Relaxed structures: amorphous As29Ga18S53

A learned potential made each cell by melting and quenching, and DFT then relaxed it at 0 K.

A cell of the glass, with its volume free (As28Ga18S52), relaxed in r2SCAN+rVV10:
98
Lattice="13.3902 0 0 0 13.3902 0 0 0 13.3902" pbc="T T T"
S 11.479 8.68 0.234
S 4.769 2.517 0.512
Ga 10.225 13.267 0.511
As 5.673 0.522 0.648
As 3.43 10.863 0.62
S 8.035 8.415 0.696
S 12.537 13.07 0.712
As 12.624 2.208 0.86
S 12.598 4.968 1.046
As 5.901 5.488 1.336
Ga 6.238 9.648 1.285
S 1.356 2.11 1.845
As 8.615 2.176 1.773
As 3.832 13.037 1.831
S 4.107 9.116 1.875
As 7.948 6.777 2.153
Ga 0.956 4.363 2.45
Ga 11.78 8.575 2.456
S 9.281 0.198 2.562
S 2.846 5.497 2.585
S 7.092 11.146 2.748
S 0.559 8.097 2.795
Ga 12.871 12.218 2.821
Ga 11.421 5.247 2.982
Ga 11.879 2.336 3.21
S 6.164 4.095 3.189
S 1.532 11.381 3.302
S 9.858 3.429 3.367
S 11.241 10.689 3.505
S 10.479 7.163 3.643
As 5.217 11.828 3.663
S 6.865 7.723 3.843
Ga 3.929 4.247 4.109
S 12.864 0.593 4.286
S 12.971 4.124 4.331
As 1.147 9.487 4.446
S 3.059 2.29 4.722
Ga 6.619 5.715 4.869
S 6.174 13.318 4.976
As 3.695 7.967 5.13
As 12.12 9.821 5.459
S 5.078 9.664 5.724
S 9.349 0.312 5.802
S 4.569 5.687 5.884
Ga 4.611 1.269 5.969
S 8.47 5.15 5.996
Ga 11.568 0.121 6.093
S 0.959 6.698 6.173
S 12.37 11.53 6.868
S 3.272 12.958 7.073
S 5.939 2.548 7.256
S 12.634 1.67 7.41
As 2.615 7.695 7.365
Ga 3.944 10.68 7.446
S 8.902 10.276 7.455
S 1.89 9.825 7.628
S 11.186 5.064 7.687
As 8.448 0.209 7.844
Ga 12.936 6.469 7.914
As 7.653 5.379 8.052
S 6.455 7.334 8.089
S 12.255 8.577 8.359
As 9.573 2.299 8.497
S 2.399 2.471 8.687
Ga 7.38 9.242 8.781
As 9.838 11.72 8.838
As 2.04 0.22 8.923
As 9.823 6.14 9.076
Ga 4.74 2.743 9.151
As 11.676 1.133 9.32
S 5.412 10.486 9.252
S 0.952 5.925 9.698
S 4.404 4.843 9.918
S 8.456 2.815 10.388
Ga 1.133 3.624 10.352
As 11.659 8.573 10.482
S 5.334 1.057 10.596
As 3.659 13.014 10.738
S 12.505 2.592 10.773
As 6.2 5.71 10.876
S 2.392 9.287 10.905
S 8.135 9.313 10.929
As 9.957 4.432 10.993
As 8.347 11.512 11.017
Ga 4.644 9.224 11.117
S 12.73 10.504 11.122
As 13.12 6.693 11.484
S 5.166 7.249 12.126
S 2.065 0.301 12.223
S 2.024 4.203 12.307
S 8.89 5.504 12.642
As 1.552 8.034 12.561
S 5.39 10.835 12.742
S 9.584 11.364 12.845
As 6.994 4.214 12.906
Ga 2.566 2.27 13.247
As 13.343 9.891 13.177
S 9.872 2.049 13.285

A cell of the glass, with its volume free (As30Ga18S54), relaxed in r2SCAN+rVV10:
102
Lattice="13.5397 0 0 0 13.5397 0 0 0 13.5397" pbc="T T T"
S 2.8 5.093 0.027
As 8.209 8.442 0.074
As 9.065 0.527 0.436
As 4.923 9.553 0.739
S 5.192 12.926 0.69
As 11.822 11.792 0.948
S 3.265 8.119 1.142
S 2.111 11.976 1.063
S 9.921 2.496 1.242
S 5.012 2.755 1.259
Ga 11.611 6.405 1.314
As 2.773 2.182 1.363
S 7.979 10.942 1.531
S 10.981 8.563 1.654
S 12.461 0.104 2.073
S 0.027 5.655 2.051
As 9.686 12.321 2.195
As 3.442 13.356 2.248
As 5.826 5.786 2.293
S 7.183 7.509 3.016
S 10.236 5.588 3.053
Ga 6.912 9.815 3.233
Ga 6.183 2.403 3.394
S 7.192 4.403 3.481
As 10.099 7.781 3.546
As 3.055 3.448 3.718
S 13.321 10.585 3.713
S 4.951 10.78 3.709
S 7.359 0.546 3.837
As 3.762 5.863 3.765
Ga 12.449 4.893 3.851
S 11.963 2.7 4.038
Ga 12.829 12.765 4.135
As 9.563 1.316 4.292
S 4.458 2.175 4.872
S 1.058 0.201 5.094
S 1.412 3.977 5.069
As 12.095 7.919 5.23
S 8.266 9.905 5.185
S 2.269 8.811 5.327
Ga 0.076 2.148 5.45
S 10.806 13.081 5.45
As 0.281 9.72 5.708
As 5.053 5.575 5.855
S 12.503 5.886 5.916
S 5.261 7.801 5.897
As 5.209 10.88 5.953
As 7.515 11.857 6.149
S 9.245 2.603 6.157
S 3.693 12.5 6.226
S 8.519 6.14 6.393
Ga 7.427 8.145 6.538
S 10.881 8.888 6.848
As 7.104 2.784 6.923
S 3.129 5.754 7.172
Ga 2.665 8.079 7.436
Ga 11.489 0.181 7.613
S 12.628 2.26 7.62
Ga 4.354 0.308 7.931
S 6.595 0.813 7.854
S 2.75 2.058 7.892
S 12.983 11.991 7.971
Ga 11.846 7.779 8.522
As 7.188 11.142 8.519
As 8.756 6.062 8.619
S 0.674 7.491 8.628
S 7.53 8.931 8.667
As 2.559 11.179 8.714
Ga 3.165 4.135 8.762
S 8.245 3.693 8.915
S 9.732 0.246 9.029
S 10.947 5.748 9.032
S 3.802 9.294 8.971
Ga 0.759 2.065 9.205
As 9.456 11.593 9.411
S 3.827 12.676 9.802
S 1.298 4.167 10.148
As 12.575 11.552 10.091
S 11.866 9.203 10.346
S 4.745 4.601 10.394
Ga 0.53 8.63 10.605
Ga 6.785 3.513 10.712
S 1.247 10.836 10.748
S 0.146 0.556 10.786
S 10.799 2.609 11.101
S 6.766 1.38 11.372
S 6.244 10.765 11.466
Ga 2.974 3.79 11.774
As 8.466 11.573 11.797
As 8.882 6.606 11.912
S 9.448 9.597 12.128
As 6.055 8.666 12.228
S 3.033 1.578 12.289
As 12.367 1.583 12.368
S 0.644 7.542 12.549
S 7.721 4.656 12.556
As 10.909 13.099 12.586
S 10.904 5.777 12.732
As 2.848 7.162 12.652
Ga 5.193 1.329 12.923
Ga 9.866 3.641 12.861
As 3.769 11.464 13.08

A cell of the glass, with its volume free (As28Ga18S52), relaxed in r2SCAN+rVV10:
98
Lattice="13.4239 0 0 0 13.4239 0 0 0 13.4239" pbc="T T T"
As 6.091 13.174 0.002
S 7.557 5.939 0.207
As 3.832 0.899 0.641
Ga 9.795 5.929 0.65
S 0.186 2.285 0.71
Ga 2.115 6.877 0.737
S 3.257 8.889 0.756
S 6.023 3.134 0.851
As 1.364 12.133 0.891
S 10.442 3.64 1.06
As 12.653 4.219 1.357
S 7.312 9.145 1.369
S 10.619 10.319 1.37
As 1.669 9.846 1.869
As 7.116 4.723 1.978
As 8.562 10.912 1.996
S 3.182 12.734 2.069
As 13.041 8.302 2.317
As 4.871 2.132 2.464
S 13.18 12.531 2.486
S 10.35 6.906 2.596
S 1.174 6.703 2.843
S 8.647 1.117 2.999
As 5.378 6.228 3.038
Ga 8.406 7.974 2.967
As 2.912 3.597 3.052
Ga 9.984 2.937 3.224
S 2.456 10.302 3.853
Ga 0.357 0.783 4.007
As 10.288 13.351 4.042
S 8.854 10.037 4.175
S 12.434 9.252 4.29
S 6.189 12.336 4.292
S 11.647 1.809 4.386
S 6.962 6.989 4.445
Ga 0.354 11.069 4.375
S 2.132 2.107 4.547
As 6.412 2.964 4.602
As 6.541 10.207 4.624
S 8.991 4.368 4.687
As 4.487 4.653 4.724
S 12.462 4.859 5.279
As 10.447 5.721 5.738
S 0.252 12.802 5.777
Ga 7.281 13.327 6.037
S 9.525 13.131 6.13
S 6.003 1.831 6.383
S 4.628 7.405 6.913
S 0.848 8.086 6.942
S 3.457 10.644 6.882
As 7.09 10.094 7.153
Ga 13.4 4.455 7.279
S 2.267 4.637 7.487
S 11.033 8.582 7.509
S 9.612 2.753 7.722
S 7.661 5.571 7.674
S 13.332 2.066 7.813
Ga 2.617 6.913 7.807
S 6.755 12.109 7.937
As 9.808 4.94 8.111
As 4.831 9.318 8.067
S 0.032 11.088 8.327
As 9.561 10.063 8.397
Ga 2.336 11.49 8.649
As 13.052 8.624 8.706
S 3.095 0.322 8.786
Ga 11.334 1.933 8.892
S 12.721 5.495 9.165
S 10.574 13.203 9.398
Ga 1.315 1.669 9.586
Ga 1.449 5.001 9.743
As 7.375 5.625 9.91
S 5.371 4.7 10.116
As 6.758 8.087 10.059
S 2.482 7.011 10.159
Ga 12.444 12.035 10.159
S 2.927 10.352 10.526
As 9.062 8.994 10.624
As 4.124 0.652 10.869
S 7.621 1.863 10.9
S 1.997 3.256 10.982
As 6.486 13.334 10.967
S 0.45 0.145 11.145
S 11.19 2.808 11.054
Ga 9.66 1.006 11.207
Ga 4.293 6.196 11.468
S 12.215 10.361 11.595
S 8.514 10.908 11.651
S 5.672 7.999 11.945
As 3.369 11.923 12.007
S 10.737 6.236 12.08
Ga 12.422 1.414 12.427
As 12.796 5.428 12.454
Ga 10.51 11.223 12.74
S 0.308 7.402 12.86
S 5.266 11.158 12.955
S 10.549 0.138 13.135
S 3.496 5.294 13.387

A cell of the glass, with its volume free (As30Ga18S54), relaxed in r2SCAN+rVV10:
102
Lattice="13.5985 0 0 0 13.5985 0 0 0 13.5985" pbc="T T T"
S 3.385 1.545 0.291
S 0.501 7.257 0.447
S 10.96 5.062 0.544
Ga 7.306 2.519 0.67
As 11.068 9.17 0.698
S 12.51 1.117 0.805
Ga 12.537 3.407 0.888
As 3.465 10.692 0.92
As 4.452 7.076 1.109
Ga 3.887 3.571 1.178
S 6.648 6.781 1.193
As 9.54 2.489 1.676
S 9.611 12.129 1.757
S 5.88 3.325 2.344
S 2.427 4.319 2.66
S 2.618 9.514 2.656
As 9.343 0.333 2.912
Ga 10.759 10.407 2.867
Ga 12.817 1.245 3.001
Ga 6.369 5.52 3.055
As 9.461 7.43 3.135
S 12.882 3.545 3.231
S 1.466 0.692 3.302
S 8.988 3.626 3.485
S 6.339 9.451 3.705
S 11.479 6.64 3.774
S 12.596 11.173 3.888
S 4.163 12.506 3.906
S 7.463 0.168 4.034
Ga 4.246 10.078 4.117
Ga 2.353 2.703 4.189
Ga 10.996 4.452 4.194
S 11.006 0.755 4.436
S 4.744 6.28 4.439
S 9.522 9.268 4.365
S 7.977 6.338 4.594
As 1.977 12.458 4.686
S 1.316 6.733 5.263
As 6.167 7.815 5.288
S 4.358 2.365 5.456
Ga 11.45 12.225 5.488
As 1.508 8.956 5.704
Ga 4.521 0.083 5.89
S 1.106 3.321 5.965
S 3.673 9.407 6.19
Ga 8.142 13.364 6.189
S 10.941 4.411 6.479
S 9.571 11.682 6.566
As 11.376 6.611 6.739
S 2.487 13.238 6.71
S 13.01 13.2 6.92
S 8.553 1.853 7.007
As 0.223 6.361 7.199
S 6.098 12.629 7.19
As 12.176 1.705 7.348
As 2.872 2.83 7.327
S 3.495 4.979 7.57
S 12.53 9.902 7.668
S 8.461 8.215 7.942
As 0.773 8.655 8.063
As 9.873 1.149 8.628
S 4.839 7.421 8.723
As 6.742 4.037 8.847
S 5.281 2.28 8.866
Ga 13.208 11.709 8.863
S 13.43 2.278 9.041
S 11.189 6.474 9.079
Ga 6.038 0.171 9.241
As 10.178 8.494 9.326
As 4.626 5.328 9.536
Ga 6.796 8.261 9.494
S 1.728 11.522 9.626
As 8.648 11.154 9.902
As 2.211 0.113 9.982
As 10.068 3.166 10.053
S 11.651 12.622 10.2
S 8.106 13.409 10.192
S 6.61 10.383 10.404
S 1.017 6.003 10.495
Ga 12.699 0.947 10.828
As 7.703 2.925 10.886
S 4.388 13.183 10.987
S 7.4 6.804 11.139
As 12.892 4.893 11.305
S 12.729 9.295 11.273
As 9.41 7.519 11.597
S 2.901 8.24 11.677
S 10.976 2.112 11.818
S 1.074 0.558 11.852
As 4.939 1.554 12.286
As 9.462 11.273 12.27
Ga 1.894 6.039 12.612
Ga 0.993 9.133 12.61
As 11.894 10.923 12.625
S 7.498 4.17 12.695
S 0.587 3.922 12.907
As 11.99 6.683 13.013
As 4.573 8.934 13.004
S 4.02 5.318 13.157
S 6.631 0.532 13.382
As 8.798 9.16 13.366
S 1.552 11.115 13.491

A cell of the glass, with its volume free (As28Ga18S52), relaxed in r2SCAN+rVV10:
98
Lattice="13.4529 0 0 0 13.4529 0 0 0 13.4529" pbc="T T T"
S 4.114 3.621 0.044
S 10.229 10.615 0.295
Ga 9.961 6.885 0.543
Ga 2.767 5.271 0.811
S 4.175 7.005 0.935
S 8.043 8.04 0.866
Ga 9.5 12.732 0.874
As 5.947 4.404 1.083
S 9.678 4.678 1.107
S 7.219 12.227 1.127
S 6.599 2.222 1.278
S 12.065 7.755 1.406
S 3.173 13.111 1.691
Ga 11.501 9.847 2.09
As 1.097 2.427 2.232
As 3.508 1.747 2.429
S 13.267 11.242 2.422
S 10.439 0.524 2.47
S 1.508 4.603 2.592
S 5.374 9.727 2.859
Ga 8.353 8.514 3.009
As 6.318 13.086 3.027
Ga 4.203 7.638 3.069
As 7.476 1.845 3.355
As 4.798 4.455 3.39
As 9.577 4.491 3.364
S 11.722 3.957 3.736
S 10.072 9.864 3.747
As 3.278 10.58 3.745
S 9.812 6.766 3.754
S 2.368 8.535 4.039
S 5.47 6.268 4.423
As 10.35 12.783 4.403
S 3.859 1.4 4.65
As 12.894 11.359 4.594
As 7.761 11.902 4.595
As 6.726 9.504 4.665
As 5.682 2.701 4.93
S 0.785 13.054 4.965
S 4.2 11.359 5.619
S 10.33 1.027 5.799
S 13.405 6.536 5.773
Ga 12.095 4.631 5.903
As 9.708 7.189 6.055
As 11.97 8.201 6.208
S 7.004 13.072 6.283
S 10.029 5.14 6.771
S 1.103 9.903 6.952
S 9.805 11.05 6.981
As 0.069 0.011 7.088
S 4.11 7.957 7.063
S 13.019 3.048 7.211
Ga 3.348 10.124 7.307
Ga 9.105 13.167 7.265
S 3.01 4.883 7.391
As 2.287 6.937 7.643
S 2.09 0.537 7.92
S 7.278 3.731 8.008
S 7.31 9.072 8.205
Ga 1.137 4.034 8.404
S 11.532 8.116 8.42
Ga 11.414 10.387 8.412
As 0.212 11.296 8.435
As 6.427 7.081 8.949
S 8.72 0.66 9.229
S 4.183 11.225 9.201
As 5.826 2.845 9.525
As 8.994 4.064 9.463
S 0.161 5.782 9.739
Ga 6.064 9.964 9.834
S 12.284 0.612 9.933
Ga 1.127 0.685 9.965
As 8.4 6.361 10.329
S 1.851 2.891 10.351
S 4.993 4.79 10.477
S 10.388 10.565 10.546
S 1.363 8.981 10.552
As 2.039 6.807 10.695
S 5.374 8.005 10.748
Ga 9.055 12.485 10.672
Ga 2.935 10.666 11.097
As 7.642 2.842 11.25
S 7.277 11.188 11.419
Ga 0.242 4.094 11.498
S 1.574 12.56 11.631
As 6.81 5.12 11.772
S 10.886 7.177 11.877
S 4.848 0.682 11.971
S 11.647 3.303 11.988
As 12.06 1.053 12.141
As 11.898 10.894 12.229
S 9.723 0.502 12.393
S 1.11 5.865 12.746
As 12.634 8.301 12.668
Ga 5.607 12.17 12.659
Ga 2.866 0.432 13.033
S 4.168 10.448 12.96
S 1.334 2.199 13.43

A cell of the glass, with its volume free (As30Ga18S54), relaxed in r2SCAN+rVV10:
102
Lattice="13.6328 0 0 0 13.6328 0 0 0 13.6328" pbc="T T T"
S 10.073 6.21 0.108
As 0.276 13.613 0.146
S 2.107 1.258 0.382
As 8.061 7.035 0.604
S 7.697 10.768 0.683
S 6.593 0.738 0.908
S 0.906 9.844 0.939
Ga 2.806 8.535 0.995
S 9.635 2.77 1.113
As 4.401 5.699 1.06
S 4.72 9.667 1.155
As 1.649 3.299 1.319
As 9.066 9.215 1.331
As 1.892 11.771 1.337
S 4.008 3.473 1.527
Ga 10.531 4.82 1.833
S 12.774 0.712 2.031
S 12.763 4.602 2.054
Ga 10.501 13.352 2.112
S 2.723 6.586 2.214
S 11.144 11.192 2.347
Ga 7.907 1.873 2.437
As 0.345 12.628 3.185
Ga 4.772 10.113 3.346
S 6.764 3.446 3.538
S 9.182 0.49 3.688
S 5.392 12.256 3.726
S 1.997 0.248 3.882
As 8.686 8.616 3.919
S 10.086 4.827 4.034
S 6.392 8.388 4.088
S 2.776 9.501 4.199
As 12.324 4.397 4.308
As 5.132 2.17 4.501
S 1.943 3.979 4.497
As 11.175 11.128 4.615
S 11.715 8.974 4.66
S 12.334 2.1 4.815
As 8.689 10.846 4.84
Ga 0.932 1.982 4.955
S 0.525 6.844 5.867
Ga 2.498 10.778 5.949
As 5.859 12.196 5.906
As 6.671 0.956 6.054
As 5 3.928 6.245
Ga 6.376 7.92 6.393
Ga 13.25 8.847 6.388
S 7.665 5.921 6.455
As 2.562 4.049 6.684
S 4.203 7.524 6.794
S 0.477 10.879 6.819
S 2.227 1.764 6.914
As 11.182 4.724 7.07
As 9.266 9.95 7.124
S 3.912 12.046 7.068
As 9.727 6.73 7.27
S 9.655 12.128 7.616
As 13.296 6.015 7.793
S 7.174 9.485 7.842
As 5.517 2.127 7.919
S 12.265 7.989 8.354
S 12.698 1.096 8.6
Ga 7.148 5.098 8.594
S 7.495 2.9 8.772
Ga 1.244 1.475 9.036
As 4.288 7.528 9.049
S 2.145 6.786 9.258
S 6.337 12.98 9.288
As 10.574 4.141 9.444
S 5.148 5.456 9.508
S 9.179 6.092 9.458
Ga 8.53 12.516 9.503
S 2.574 13.321 9.681
As 12.742 10.329 9.993
S 1.82 3.329 10.101
S 9.563 0.77 10.333
S 1.253 10.272 10.504
Ga 11.859 0.617 10.592
S 12.14 5.192 10.647
S 8.865 10.646 10.867
Ga 1.446 8.089 10.967
S 5.175 10.324 11.245
Ga 0.029 3.616 11.349
As 11.617 8.424 11.432
As 5.744 12.474 11.392
S 4.648 1.972 11.495
S 12.335 12.116 11.491
As 3.529 0.003 11.634
S 7.358 7.547 12.203
Ga 7.078 9.785 12.295
As 8.147 0.752 12.393
S 12.473 1.962 12.362
As 3.333 5.422 12.397
S 13.399 7.523 12.379
S 3.259 7.692 12.412
Ga 10.334 11.439 12.385
As 8.873 3.171 12.634
S 6.905 4.163 12.97
S 1.213 4.82 13.212
S 11.097 9.562 13.444
Ga 5.494 2.447 13.53
S 9.977 13.453 13.461
